Relaxed structures from a DFT study of gaseous MnBr(CO)4; name: bromotetracarbonylmanganese

They can include metastable forms and fragments. An ion may have rearranged or come apart. Learned potentials proposed many of the starting structures.

The neutral form of MnBr(CO)4 (1 Br, 4 C, 1 Mn and 4 O atoms, singlet), relaxed in ωB97X-D3(BJ):
10
pbc="F F F"
Mn -0.277 -0.085 -0.225
Br -2.051 -0.606 -1.69
C 0.846 -1 -1.439
O 1.51 -1.548 -2.169
C 0.878 1.308 -0.089
O 1.585 2.198 -0.034
C -1.567 0.779 0.85
O -2.345 1.294 1.487
C 0.483 -0.901 1.208
O 0.938 -1.44 2.1

The cation of MnBr(CO)4 (1 Br, 4 C, 1 Mn and 4 O atoms, charge +1, sextet), relaxed in ωB97X-D3(BJ):
10
pbc="F F F"
Mn -0.218 -0.071 -0.158
Br -2.023 -0.675 -1.479
C 1.688 -1.082 -1.208
O 2.471 -1.611 -1.801
C 0.519 1.995 -1.141
O 0.733 2.929 -1.713
C -1.177 1.259 1.594
O -1.769 1.85 2.332
C -0.079 -1.85 1.455
O -0.146 -2.744 2.119

The anion of MnBr(CO)4 (1 Br, 4 C, 1 Mn and 4 O atoms, charge -1, doublet), relaxed in ωB97X-D3(BJ):
10
pbc="F F F"
Mn -0.228 -0.081 -0.222
Br -1.97 -0.806 -1.834
C 1.009 -0.886 -1.326
O 1.791 -1.381 -2.002
C 0.772 1.4 -0.111
O 1.444 2.333 0.012
C -1.58 0.705 0.754
O -2.409 1.2 1.37
C 0.373 -0.977 1.211
O 0.799 -1.507 2.147
